Relaxed structures from a DFT study of interstitial H in amorphous In-Ga-Zn oxide (In:Ga:Zn = 3:2:1)

They can include metastable forms and reference structures, such as a clean host or a free molecule. Learned potentials proposed many of the starting structures, and made any amorphous part.

A periodic cell (Ga24HIn36O102Zn12, charge -1), relaxed in HSE06:
175
Lattice="13.0718 0 0 0 13.0718 0 0 0 13.0718" pbc="T T T"
O 3.5 2.643 0.236
In 2.185 12.84 0.222
O 8.963 1.58 0.298
O 9.467 6.682 0.325
In 12.563 2.678 0.434
O 10.977 3.931 0.395
Ga 11.077 5.76 0.494
O 2.217 10.641 0.472
O 4.37 12.999 0.548
Zn 9.64 8.594 0.58
Ga 5.771 9.074 0.652
Zn 9.145 3.459 0.799
O 6.563 5.881 0.8
O 7.751 9.295 0.775
H 3.09 10.393 0.895
Ga 4.847 1.695 1.109
O 11.67 0.936 1.232
Ga 2.323 3.723 1.174
O 3.039 5.506 1.221
Ga 0.906 9.386 1.229
O 7.166 12.305 1.511
O 12.502 10.501 1.552
O 0.972 7.59 1.694
O 4.43 10.104 1.719
Ga 5.366 11.825 1.664
O 1.839 0.197 2.215
O 0.521 3.238 2.177
O 11.566 5.994 2.239
O 5.93 8.188 2.417
O 9.87 9.004 2.547
O 8.555 3.988 2.567
In 7.142 5.533 2.732
O 5.408 1.762 2.78
Ga 11.419 0.648 3.045
O 2.919 3.45 2.952
O 1.705 9.784 2.977
In 7.764 9.016 3.059
O 10.279 12.296 3.084
Zn 8.268 12.663 3.102
Ga 4.355 8.907 3.158
In 11.26 10.4 3.228
In 3.335 5.534 3.428
In 1.248 11.718 3.446
In 12.582 4.632 3.459
O 8.405 6.933 3.51
O 10.977 2.377 3.623
O 3.256 7.555 3.612
In 1.433 1.902 3.654
O 5.451 4.977 3.749
In 10.535 7.18 3.668
Ga 9.206 2.869 3.84
In 1.119 7.901 3.821
O 7.661 10.991 3.914
O 8.141 1.371 4.016
O 12.964 0.509 4.079
O 1.217 5.771 4.131
O 12.133 8.537 4.12
In 4.606 12.07 4.2
In 4.487 2.762 4.271
O 12.647 11.162 4.644
O 4.521 9.9 4.697
O 11.284 5.521 4.829
O 3.018 1.419 4.897
O 0.241 3.265 5.061
O 2.546 11.659 5.141
O 7.333 8.802 5.2
O 3.494 4.582 5.423
Zn 8.09 7.104 5.607
O 9.508 3.172 5.673
Ga 7.905 10.542 5.668
In 11.508 2.421 5.825
Zn 2.834 9.798 5.814
In 7.405 1.64 5.896
In 5.489 5.232 5.937
O 9.923 7.551 5.893
Zn 12.648 9.56 5.878
In 1.481 4.742 6.008
O 1.349 8.578 5.981
Ga 12.689 12.578 5.962
O 5.618 2.88 6.082
O 7.52 5.385 6.105
Zn 5.588 9.048 6.091
O 11.066 0.398 6.201
O 4.999 12.766 6.184
O 5.029 7.221 6.265
O 9.631 10.466 6.254
Ga 11.358 6.417 6.445
O 7.849 12.668 6.378
In 2.892 0.105 6.58
O 0.85 0.647 6.759
O 13.053 5.715 7.093
O 11.964 8.186 7.208
O 6.684 10.427 7.245
O 12.572 11.134 7.172
In 8.784 4.341 7.31
In 9.8 12.25 7.292
Ga 6.269 12.219 7.357
O 3.897 9.282 7.466
O 7.988 2.44 7.707
In 10.003 8.861 7.653
O 2.1 3.931 7.83
O 10.441 5.493 7.808
O 12.005 2.669 7.911
Ga 4.207 7.329 7.882
In 0.741 7.616 7.897
In 4.161 3.29 7.95
O 4.912 5.288 8.088
O 3.169 1.484 8.158
In 0.996 2.166 8.224
O 8.122 8.161 8.346
O 2.545 6.778 8.387
O 2.932 11.979 8.473
O 6.583 0.043 8.899
Ga 3.685 10.378 8.925
O 10.365 10.642 8.867
Ga 12.185 11.105 8.948
O 9.401 0.243 9.007
In 11.992 4.751 8.989
Ga 6.989 1.819 9.1
O 8.097 4.98 9.294
In 6.739 9.319 9.342
O 5.656 3.02 9.386
O 5.239 7.681 9.448
In 10.893 1.538 9.492
O 12.23 12.868 9.533
Zn 8.887 6.865 9.648
Ga 3 0.302 9.739
O 0.089 6.546 9.681
In 1.968 5.336 9.817
In 6.133 5.696 9.773
O 10.453 7.942 9.799
O 5.279 10.749 9.791
O 10.475 3.54 9.945
O 13.007 9.786 9.908
O 0.424 3.746 10.023
Zn 8.103 12.285 9.993
O 1.349 1.197 10.085
O 2.792 9.348 10.136
O 2.981 3.566 10.489
O 8.017 2.154 10.622
Ga 8.819 3.832 10.599
Zn 9.81 9.682 10.567
O 4.46 0.877 10.71
O 8.043 10.424 10.653
O 7.483 6.933 11.04
Zn 3.828 8.01 10.965
In 12.198 8.014 11.031
Ga 13.042 0.315 11.153
Ga 1.502 2.869 11.326
In 4.745 2.882 11.347
In 1.466 10.362 11.326
O 2.779 12.103 11.308
O 5.346 4.889 11.47
O 2.718 6.418 11.532
In 5.05 12.114 11.474
O 11.457 1.301 11.603
O 7.18 12.814 11.662
O 10.786 9.286 12.223
O 0.154 11.867 12.156
Ga 7.523 1.419 12.284
O 8.445 4.372 12.268
O 12.302 6.383 12.381
O 0.718 8.726 12.405
O 0.963 1.448 12.513
Ga 7.884 6.095 12.604
O 4.812 7.971 12.637
O 1.111 4.096 12.805
O 5.803 10.756 12.824
O 9.934 11.902 12.757
O 6.067 2.262 12.888
Zn 11.65 10.903 12.93
In 7.909 11.218 12.913
Ga 10.427 0.553 13.002
In 4.603 5.966 13.013
In 1.23 6.534 13.021
